Relaxed structures from a DFT study of Te on O's site at the I2 stacking fault on (0001) in ZnO (P63mc)

They can include metastable forms and reference structures, such as a clean host or a free molecule. Learned potentials proposed many of the starting structures, and made any amorphous part.

A guest at one site (O119TeZn120), relaxed in r2SCAN:
240
Lattice="9.7068 -5.6042 0 0 11.2085 0 -1.6178 -0.934 26.0828" pbc="T T T"
Zn 4.853 -2.802 0.022
Zn 8.089 -2.802 0.015
Zn 0 -0.001 0.023
Zn 3.233 0.008 0.001
Zn 6.474 0.008 0
Zn 1.624 2.796 0.001
Zn 8.083 2.796 -0.001
Zn 0 5.603 0.022
Zn 3.244 5.602 0
Zn 6.463 5.601 -0.001
Zn 1.618 8.406 0.015
O 4.853 -2.803 1.989
O 8.09 -2.802 1.985
O 0 0 1.991
O 3.235 0.002 1.975
O 6.472 0.002 1.974
O 1.62 2.8 1.975
O 4.854 2.802 1.966
O 8.086 2.8 1.972
O 0 5.603 1.989
O 3.238 5.604 1.974
O 6.469 5.602 1.972
O 1.618 8.406 1.985
Zn 6.472 -3.741 2.601
Zn 1.621 -0.934 2.606
Zn 4.854 -0.931 2.599
Zn 8.086 -0.934 2.605
Zn 0.002 1.87 2.606
Zn 3.238 1.869 2.599
Zn 6.469 1.869 2.599
Zn 1.622 4.669 2.599
Zn 4.853 4.667 2.599
Zn 8.085 4.667 2.599
Zn -0.003 7.475 2.601
Zn 3.235 7.469 2.605
O 6.472 -3.738 4.571
O 1.618 -0.934 4.577
O 4.855 -0.933 4.572
O 8.09 -0.935 4.576
O 0 1.868 4.577
O 3.237 1.869 4.572
O 6.472 1.867 4.571
O 1.62 4.671 4.572
O 4.853 4.671 4.571
O 8.086 4.668 4.571
O -0.001 7.473 4.571
O 3.236 7.473 4.576
Zn 4.856 -2.803 5.194
Zn 8.086 -2.804 5.197
Zn -0.004 -0.002 5.195
Zn 3.237 -0.001 5.193
Zn 6.473 0 5.198
Zn 1.618 2.803 5.193
Zn 4.856 2.803 5.193
Zn 8.091 2.801 5.197
Zn 0.001 5.607 5.194
Zn 3.237 5.605 5.198
Zn 6.471 5.606 5.197
Zn 1.615 8.404 5.197
O 4.86 -2.805 7.166
O 8.083 -2.806 7.168
O -0.007 -0.004 7.168
O 3.236 -0.004 7.166
O 6.478 -0.003 7.17
O 1.615 2.804 7.166
O 4.857 2.804 7.165
O 8.094 2.798 7.167
O 0.001 5.611 7.166
O 3.236 5.611 7.17
O 6.471 5.61 7.167
O 1.612 8.403 7.168
Zn 6.471 -3.736 7.813
Zn 1.614 -0.938 7.783
Zn 4.857 -0.938 7.784
Zn 8.099 -0.939 7.79
Zn -0.005 1.867 7.783
Zn 3.236 1.868 7.776
Zn 6.477 1.867 7.785
Zn 1.616 4.675 7.784
Zn 4.855 4.675 7.785
Zn 8.079 4.664 7.791
Zn 0 7.472 7.813
Zn 3.236 7.484 7.79
O 3.236 1.868 9.746
O 6.471 -3.736 9.788
O 8.119 -0.951 9.76
O 1.608 -0.936 9.755
O 4.864 -0.936 9.755
O -0.006 1.861 9.755
O 6.478 1.861 9.756
O 1.621 4.68 9.755
O 4.85 4.68 9.756
O 8.06 4.653 9.76
O 0 7.472 9.788
O 3.236 7.506 9.76
Zn 4.856 -2.792 10.418
Zn 8.097 -2.809 10.417
Zn -0.026 -0.015 10.353
Zn 3.236 -0.007 10.353
Zn 6.498 -0.015 10.354
Zn 1.612 2.806 10.353
Zn 4.859 2.806 10.354
Zn 8.082 2.795 10.418
Zn 0.01 5.602 10.418
Zn 3.236 5.635 10.354
Zn 6.462 5.602 10.418
Zn 1.616 8.416 10.417
O -0.055 -0.032 12.324
O 3.236 -0.003 12.331
O 6.527 -0.032 12.324
O 1.616 2.804 12.331
O 4.856 2.804 12.332
O 3.236 5.669 12.324
O 4.855 -2.78 12.396
O 8.107 -2.814 12.396
O 8.071 2.79 12.397
O 0.02 5.595 12.396
O 6.452 5.595 12.397
O 1.616 8.428 12.396
Zn 1.567 0.905 12.863
Zn 4.905 0.904 12.864
Zn 3.236 3.796 12.864
Zn 8.077 -4.684 13.023
Zn 6.49 -1.872 13.024
Zn 3.236 -1.847 13.037
Zn 8.102 0.92 13.024
Zn 0.018 3.726 13.037
Zn 6.453 3.726 13.037
Zn 1.624 6.557 13.024
Zn 4.848 6.557 13.024
Zn -0.018 9.337 13.023
O 1.546 0.893 14.831
O 4.925 0.893 14.831
O 3.236 3.819 14.831
O 8.081 -4.69 15.001
O 6.492 -1.865 15.001
O 3.236 -1.829 15.022
O 8.097 0.914 15.001
O 0.034 3.717 15.022
O 6.437 3.717 15.023
O 1.631 6.555 15.001
O 4.84 6.555 15.001
O -0.021 9.344 15.001
Zn 3.236 1.868 15.091
Zn 6.471 -3.736 15.614
Zn 8.118 -0.95 15.642
Zn 1.595 -0.909 15.638
Zn 4.876 -0.91 15.638
Zn 0.01 1.836 15.638
Zn 6.462 1.836 15.638
Zn 1.65 4.678 15.638
Zn 4.821 4.678 15.638
Zn 8.061 4.654 15.642
Zn 0 7.473 15.614
Zn 3.236 7.505 15.642
O 6.471 -3.736 17.587
O 1.523 -1.043 17.621
O 4.948 -1.043 17.621
O 8.139 -0.963 17.625
O -0.142 1.841 17.621
O 6.613 1.84 17.621
Te 3.235 1.868 17.575
O 8.038 4.641 17.625
O 1.57 4.807 17.621
O 4.901 4.807 17.621
O 0 7.472 17.587
O 3.235 7.531 17.625
Zn 3.235 -1.798 18.246
Zn 0.061 3.701 18.246
Zn 6.41 3.701 18.246
Zn 7.987 -4.724 18.272
Zn 6.569 -1.929 18.272
Zn 8.191 0.88 18.272
Zn 1.614 6.653 18.272
Zn 4.857 6.654 18.272
Zn -0.098 9.279 18.272
Zn 1.23 0.71 18.442
Zn 5.241 0.71 18.442
Zn 3.236 4.184 18.442
O 3.235 -1.861 20.238
O 0.006 3.732 20.238
O 6.465 3.732 20.238
O 8.072 -4.678 20.251
O 6.487 -1.879 20.251
O 8.106 0.926 20.251
O 1.616 6.557 20.251
O 4.855 6.557 20.251
O -0.015 9.33 20.251
O 1.543 0.891 20.373
O 4.928 0.891 20.373
O 3.236 3.823 20.373
Zn 3.235 1.868 20.799
Zn 6.471 -3.736 20.902
Zn 1.613 -0.989 20.931
Zn 4.858 -0.99 20.93
Zn 8.097 -0.939 20.882
Zn -0.05 1.892 20.931
Zn 6.521 1.892 20.93
Zn 1.572 4.701 20.93
Zn 4.899 4.702 20.93
Zn 8.081 4.666 20.882
Zn 0 7.472 20.903
Zn 3.236 7.481 20.882
O 3.235 1.868 22.806
O 6.471 -3.737 22.87
O 1.617 -0.954 22.894
O 4.854 -0.954 22.894
O 8.09 -0.935 22.857
O -0.017 1.876 22.894
O 6.488 1.876 22.894
O 1.601 4.68 22.894
O 4.87 4.681 22.894
O 8.089 4.67 22.857
O 0 7.472 22.871
O 3.235 7.473 22.857
Zn 8.081 -4.68 23.505
Zn 3.235 -1.878 23.516
Zn 6.483 -1.871 23.505
Zn 1.626 0.939 23.458
Zn 4.845 0.938 23.457
Zn 8.097 0.925 23.505
Zn -0.009 3.741 23.516
Zn 3.235 3.726 23.457
Zn 6.48 3.741 23.516
Zn 1.622 6.549 23.505
Zn 4.849 6.549 23.505
Zn -0.012 9.338 23.505
O 1.62 0.935 25.441
O 4.851 0.935 25.44
O 3.235 3.733 25.44
O 8.086 -4.674 25.474
O 3.235 -1.87 25.482
O 6.476 -1.869 25.473
O 8.092 0.93 25.474
O -0.002 3.737 25.482
O 6.474 3.737 25.481
O 1.62 6.542 25.473
O 4.852 6.542 25.474
O -0.005 9.34 25.474
Zn 3.236 1.868 26.073

A guest at one site (O119TeZn120), relaxed in r2SCAN:
240
Lattice="9.7068 -5.6042 0 0 11.2085 0 -1.6178 -0.934 26.0828" pbc="T T T"
Te 0 0 1.876
O 6.472 0 1.936
O 3.236 5.604 1.936
O 4.902 -2.83 1.967
O 8.041 -2.667 1.968
O 3.378 -0.025 1.968
O 7.997 2.692 1.968
O 4.806 2.774 1.967
O 1.667 2.938 1.968
O 6.33 5.579 1.968
O 0.001 5.66 1.967
O 1.711 8.297 1.968
Zn 6.529 -3.769 2.592
Zn 4.954 -0.988 2.618
Zn 8.087 -0.821 2.618
Zn 3.179 1.835 2.592
Zn 6.375 1.808 2.618
Zn 4.754 4.616 2.618
Zn 1.621 4.784 2.618
Zn 3.333 7.413 2.618
Zn 0 7.539 2.592
Zn 1.994 -1.151 2.78
Zn 0.001 2.301 2.78
Zn 7.713 4.453 2.78
O 6.478 -3.739 4.583
O 4.871 -0.942 4.597
O 8.088 -0.915 4.597
O 3.23 1.865 4.584
O 6.456 1.858 4.597
O 1.619 4.689 4.597
O 4.837 4.662 4.597
O 0 7.479 4.583
O 3.252 7.462 4.597
O 1.691 -0.975 4.712
O 0.001 1.951 4.711
O 8.017 4.629 4.711
Zn 0 0 5.14
Zn 4.862 -2.806 5.228
Zn 6.472 0 5.247
Zn 4.847 2.798 5.228
Zn 0.001 5.613 5.228
Zn 3.236 5.604 5.247
Zn 8.045 -2.771 5.272
Zn 3.285 0.023 5.273
Zn 8.085 2.749 5.273
Zn 1.663 2.833 5.273
Zn 6.423 5.627 5.273
Zn 1.623 8.353 5.273
O 0 0 7.15
O 4.854 -2.802 7.203
O 8.074 -2.792 7.237
O 3.253 0.009 7.237
O 6.472 0 7.216
O 1.634 2.813 7.237
O 4.853 2.802 7.203
O 8.088 2.784 7.237
O 0 5.605 7.203
O 3.236 5.605 7.216
O 6.455 5.613 7.237
O 1.619 8.388 7.237
Zn 1.609 -0.928 7.801
Zn 4.861 -0.942 7.85
Zn 8.093 -0.923 7.849
Zn 0 1.858 7.801
Zn 6.461 1.866 7.85
Zn 1.614 4.681 7.849
Zn 4.847 4.662 7.85
Zn 8.098 4.676 7.802
Zn 3.247 7.471 7.849
Zn 6.464 -3.731 7.86
Zn 3.244 1.873 7.859
Zn 0 7.464 7.86
O 6.47 -3.735 9.826
O 1.616 -0.932 9.784
O 4.857 -0.937 9.819
O 8.092 -0.93 9.818
O 0.001 1.866 9.784
O 3.238 1.87 9.825
O 6.467 1.868 9.819
O 1.616 4.676 9.819
O 4.851 4.667 9.819
O 8.091 4.672 9.785
O 0 7.472 9.826
O 3.24 7.473 9.818
Zn 8.098 -2.805 10.428
Zn 0 0.001 10.419
Zn 3.23 -0.005 10.428
Zn 6.472 0 10.444
Zn 1.61 2.801 10.428
Zn 8.087 2.811 10.431
Zn 3.236 5.606 10.444
Zn 6.478 5.598 10.431
Zn 1.62 8.416 10.428
Zn 4.855 -2.803 10.451
Zn 4.854 2.803 10.451
Zn 0 5.606 10.451
O 4.854 -2.803 12.424
O 8.093 -2.804 12.407
O 0 0.001 12.398
O 3.234 -0.001 12.407
O 6.473 0 12.419
O 1.616 2.802 12.407
O 4.854 2.803 12.424
O 8.088 2.806 12.41
O -0.001 5.606 12.424
O 3.236 5.607 12.419
O 6.474 5.602 12.41
O 1.617 8.412 12.407
Zn 8.091 -4.672 13.035
Zn 3.235 -1.866 13.037
Zn 6.477 -1.871 13.037
Zn 1.616 0.933 13.032
Zn 4.851 0.931 13.037
Zn 8.088 0.941 13.042
Zn 0.001 3.735 13.037
Zn 3.231 3.737 13.037
Zn 6.472 3.737 13.045
Zn 1.618 6.545 13.037
Zn 4.858 6.535 13.042
Zn -0.001 9.344 13.035
O 8.09 -4.673 15.014
O 3.234 -1.865 15.013
O 6.473 -1.871 15.013
O 1.615 0.933 15.011
O 4.854 0.933 15.013
O 8.088 0.939 15.019
O 0.001 3.734 15.013
O 3.235 3.738 15.013
O 6.473 3.738 15.022
O 1.616 6.542 15.013
O 4.857 6.536 15.019
O -0.002 9.344 15.014
Zn 6.475 -3.737 15.642
Zn 1.617 -0.934 15.64
Zn 4.855 -0.935 15.634
Zn 8.09 -0.933 15.63
Zn -0.001 1.868 15.64
Zn 3.235 1.868 15.629
Zn 6.468 1.869 15.644
Zn 1.617 4.673 15.634
Zn 4.852 4.668 15.644
Zn 8.09 4.671 15.649
Zn 0.001 7.477 15.642
Zn 3.236 7.474 15.63
O 6.475 -3.734 17.615
O 1.618 -0.937 17.614
O 4.854 -0.934 17.604
O 8.089 -0.936 17.6
O -0.003 1.87 17.614
O 3.237 1.869 17.598
O 6.468 1.87 17.617
O 1.618 4.671 17.604
O 4.853 4.666 17.617
O 8.09 4.671 17.624
O 0.003 7.476 17.615
O 3.234 7.474 17.6
Zn 8.09 -4.668 18.246
Zn 3.241 -1.871 18.232
Zn 6.473 -1.861 18.233
Zn 1.622 0.937 18.22
Zn 4.846 0.931 18.232
Zn 8.089 0.929 18.22
Zn 0 3.743 18.232
Zn 3.229 3.732 18.232
Zn 6.47 3.736 18.246
Zn 1.624 6.536 18.233
Zn 4.849 6.542 18.22
Zn 0.002 9.341 18.246
O 8.09 -4.667 20.226
O 3.249 -1.876 20.202
O 6.473 -1.853 20.203
O 1.628 0.94 20.188
O 4.84 0.928 20.203
O 8.09 0.923 20.188
O 3.223 3.728 20.203
O 6.469 3.735 20.226
O -0.001 3.752 20.202
O 1.632 6.533 20.203
O 4.844 6.545 20.189
O 0.004 9.339 20.226
Zn 6.451 -3.722 20.805
Zn 1.641 -0.923 20.805
Zn 4.854 -0.934 20.85
Zn 6.47 1.843 20.804
Zn 0.022 1.883 20.805
Zn 1.618 4.671 20.85
Zn 4.831 4.682 20.804
Zn 8.09 4.671 20.84
Zn 0.003 7.448 20.805
Zn 8.09 -0.933 20.853
Zn 3.236 1.868 20.853
Zn 3.237 7.473 20.853
O 6.43 -3.712 22.773
O 1.66 -0.91 22.773
O 4.854 -0.934 22.82
O 8.09 -0.936 22.824
O 6.472 1.82 22.773
O 0.042 1.893 22.773
O 3.238 1.869 22.824
O 1.618 4.671 22.82
O 4.812 4.694 22.773
O 8.09 4.67 22.841
O 0.001 7.425 22.773
O 3.234 7.474 22.824
Zn 8.09 -4.589 23.301
Zn 6.402 3.696 23.301
Zn 0.071 9.3 23.301
Zn 3.242 -1.869 23.459
Zn 6.47 -1.862 23.458
Zn 1.619 0.935 23.466
Zn 4.85 0.93 23.458
Zn 8.09 0.934 23.466
Zn 0.003 3.742 23.459
Zn 3.23 3.735 23.458
Zn 1.623 6.534 23.458
Zn 4.853 6.539 23.466
O 8.09 -4.574 25.262
O 6.389 3.688 25.262
O 0.084 9.293 25.262
O 3.244 -1.882 25.43
O 6.481 -1.854 25.429
O 1.59 0.918 25.445
O 4.838 0.935 25.429
O 8.09 0.967 25.444
O -0.008 3.75 25.43
O 3.229 3.722 25.429
O 1.634 6.539 25.429
O 4.883 6.522 25.444
Zn 8.09 4.67 25.458
Zn 4.854 -0.934 26.046
Zn 1.619 4.67 26.046
Zn 3.258 -3.748 26.066
Zn 6.501 -3.731 26.069
Zn 1.608 -0.961 26.069
Zn -0.028 1.873 26.069
Zn 3.215 1.856 26.066
Zn 6.453 1.891 26.069
Zn 4.865 4.643 26.069
Zn -1.617 4.695 26.066
Zn 0.02 7.496 26.069

A guest at one site (O119TeZn120), relaxed in r2SCAN:
240
Lattice="9.7068 -5.6042 0 0 11.2085 0 -1.6178 -0.934 26.0828" pbc="T T T"
Zn 7.989 -2.749 0.011
Zn 9.61 0.059 0.011
Zn 8.189 2.856 0.011
Zn 6.568 5.663 0.011
Zn 1.614 8.293 0.011
Zn 4.856 8.293 0.011
Zn 3.235 -0.434 0.173
Zn 1.242 3.018 0.173
Zn 5.229 3.019 0.174
O 4.854 -2.821 1.991
O 8.072 -2.794 1.991
O 0.005 0.003 1.977
O 6.465 0.003 1.977
O 8.106 2.81 1.991
O -0.016 5.614 1.991
O 3.235 5.597 1.977
O 6.487 5.614 1.991
O 1.616 8.387 1.991
O 3.235 -0.084 2.105
O 1.545 2.843 2.105
O 4.925 2.844 2.105
Zn 3.235 1.868 2.534
Zn 6.471 -3.736 2.641
Zn 8.081 -0.93 2.622
Zn 8.096 4.674 2.622
Zn 0 7.472 2.641
Zn 3.235 7.463 2.622
Zn 1.573 -0.965 2.666
Zn 4.897 -0.965 2.666
Zn -0.049 1.845 2.666
Zn 6.52 1.845 2.666
Zn 1.613 4.723 2.666
Zn 4.857 4.724 2.666
O 3.235 1.868 4.543
O 6.471 -3.736 4.609
O 1.602 -0.944 4.63
O 4.869 -0.944 4.63
O 8.088 -0.934 4.597
O -0.017 1.86 4.63
O 6.488 1.86 4.631
O 1.617 4.689 4.63
O 4.854 4.689 4.631
O 8.09 4.671 4.596
O 0 7.472 4.609
O 3.235 7.472 4.597
Zn 4.85 -2.812 5.243
Zn 8.082 -2.794 5.243
Zn 3.235 0.011 5.195
Zn 1.627 2.797 5.195
Zn 4.844 2.797 5.195
Zn 8.096 2.811 5.243
Zn -0.011 5.606 5.243
Zn 6.482 5.606 5.243
Zn 1.621 8.396 5.243
Zn -0.008 -0.004 5.253
Zn 6.479 -0.005 5.253
Zn 3.235 5.614 5.253
O 4.851 -2.806 7.212
O 8.087 -2.799 7.212
O -0.002 -0.001 7.219
O 3.235 0.003 7.178
O 6.472 -0.001 7.219
O 1.62 2.801 7.178
O 4.85 2.801 7.178
O 8.092 2.806 7.212
O -0.004 5.605 7.212
O 3.235 5.606 7.219
O 6.476 5.605 7.212
O 1.619 8.403 7.212
Zn 6.471 -3.735 7.836
Zn 1.626 -0.931 7.822
Zn 4.844 -0.931 7.821
Zn 8.088 -0.934 7.841
Zn 0.007 1.874 7.822
Zn 3.235 1.868 7.812
Zn 6.465 1.875 7.819
Zn 1.615 4.661 7.821
Zn 4.856 4.662 7.819
Zn 8.09 4.671 7.843
Zn 0 7.472 7.836
Zn 3.235 7.472 7.841
O 6.47 -3.734 9.806
O 1.62 -0.931 9.796
O 4.849 -0.931 9.795
O 8.088 -0.934 9.809
O 0.003 1.869 9.796
O 3.235 1.868 9.787
O 6.47 1.871 9.793
O 1.618 4.666 9.795
O 4.855 4.668 9.793
O 8.09 4.672 9.811
O 0.001 7.471 9.806
O 3.235 7.472 9.809
Zn 4.852 -2.797 10.425
Zn 8.092 -2.804 10.425
Zn 0.004 0.003 10.427
Zn 3.235 0.004 10.426
Zn 6.467 0.004 10.419
Zn 1.62 2.8 10.426
Zn 4.851 2.801 10.418
Zn 8.088 2.8 10.425
Zn 0.003 5.602 10.425
Zn 3.236 5.599 10.419
Zn 6.469 5.605 10.425
Zn 1.617 8.411 10.425
O 4.85 -2.799 12.401
O 8.091 -2.804 12.401
O 0.002 0.001 12.406
O 3.234 0.003 12.404
O 6.468 0.003 12.397
O 1.619 2.8 12.404
O 4.851 2.801 12.395
O 8.09 2.802 12.401
O 0.001 5.601 12.401
O 3.236 5.601 12.397
O 6.471 5.606 12.401
O 1.617 8.41 12.401
Zn 8.089 -4.67 13.03
Zn 3.233 -1.866 13.03
Zn 6.473 -1.867 13.017
Zn 1.617 0.934 13.038
Zn 4.853 0.937 13.029
Zn 8.089 0.932 13.021
Zn 0 3.734 13.03
Zn 3.237 3.735 13.029
Zn 6.469 3.736 13.017
Zn 1.619 6.54 13.017
Zn 4.852 6.54 13.021
Zn 0 9.341 13.03
O 8.088 -4.667 15.009
O 3.232 -1.869 15.008
O 6.473 -1.868 14.991
O 1.618 0.934 15.018
O 4.853 0.939 15.007
O 8.089 0.934 14.997
O -0.003 3.734 15.008
O 3.239 3.734 15.007
O 6.469 3.735 14.991
O 1.618 6.54 14.991
O 4.853 6.539 14.997
O 0.003 9.339 15.009
Zn 6.465 -3.731 15.625
Zn 1.617 -0.935 15.64
Zn 4.858 -0.936 15.613
Zn 8.083 -0.931 15.626
Zn -0.002 1.869 15.64
Zn 3.237 1.869 15.639
Zn 6.477 1.872 15.626
Zn 1.618 4.676 15.613
Zn 4.86 4.674 15.626
Zn 8.083 4.667 15.614
Zn 0.001 7.465 15.625
Zn 3.235 7.466 15.626
O 6.458 -3.727 17.595
O 1.617 -0.937 17.62
O 4.863 -0.94 17.582
O 8.075 -0.928 17.596
O -0.003 1.87 17.62
O 3.238 1.87 17.619
O 6.484 1.877 17.596
O 1.618 4.682 17.582
O 4.867 4.677 17.596
O 8.078 4.664 17.582
O 0.001 7.457 17.595
O 3.234 7.457 17.596
Zn 8.066 -4.681 18.198
Zn 3.256 -1.882 18.198
Zn 6.47 -1.868 18.246
Zn 1.618 0.934 18.233
Zn 4.876 0.923 18.198
Zn 8.089 0.934 18.243
Zn 6.471 3.736 18.246
Zn -0.002 3.761 18.198
Zn 3.237 3.761 18.198
Zn 1.618 6.538 18.246
Zn 4.853 6.538 18.243
Zn -0.021 9.326 18.198
O 8.047 -4.694 20.166
O 3.277 -1.893 20.166
O 6.473 -1.869 20.218
O 1.618 0.934 20.234
O 4.895 0.91 20.166
O 8.089 0.934 20.214
O 6.469 3.735 20.218
O 0 3.784 20.166
O 3.236 3.784 20.166
O 1.618 6.54 20.218
O 4.853 6.538 20.214
O -0.042 9.316 20.166
Zn 1.618 -1.015 20.694
Zn -0.07 1.908 20.694
Zn 3.305 1.908 20.694
Zn 6.465 -3.735 20.852
Zn 4.854 -0.935 20.86
Zn 8.085 -0.93 20.852
Zn 6.477 1.869 20.852
Zn 1.618 4.671 20.86
Zn 4.857 4.675 20.852
Zn 8.088 4.67 20.859
Zn -0.002 7.466 20.852
Zn 3.237 7.466 20.852
O 1.618 -1.031 22.655
O -0.083 1.916 22.655
O 3.319 1.916 22.655
O 6.464 -3.723 22.823
O 4.825 -0.918 22.838
O 8.073 -0.935 22.823
O 6.478 1.882 22.823
O 1.618 4.637 22.838
O 4.869 4.669 22.823
O 8.117 4.686 22.838
O 0.008 7.458 22.823
O 3.227 7.458 22.823
Zn 1.618 0.934 22.852
Zn 8.089 0.933 23.44
Zn 4.853 6.538 23.44
Zn 8.099 -4.643 23.462
Zn 3.206 -1.873 23.462
Zn 6.45 -1.856 23.46
Zn 4.843 0.961 23.463
Zn -0.019 3.712 23.462
Zn 3.254 3.712 23.463
Zn 6.492 3.748 23.46
Zn 1.618 6.513 23.46
Zn 0.029 9.335 23.462
O 7.947 -4.645 25.444
O 3.284 -2.004 25.445
O 6.423 -1.841 25.443
Te 1.618 0.934 25.353
O 8.089 0.933 25.412
O 4.995 0.959 25.445
O -0.093 3.846 25.444
O 3.328 3.846 25.445
O 6.519 3.763 25.443
O 1.618 6.482 25.443
O 4.853 6.538 25.413
O -0.049 9.204 25.444
Zn -1.561 -0.901 26.068
Zn 4.796 -0.901 26.068
Zn 1.618 4.604 26.068
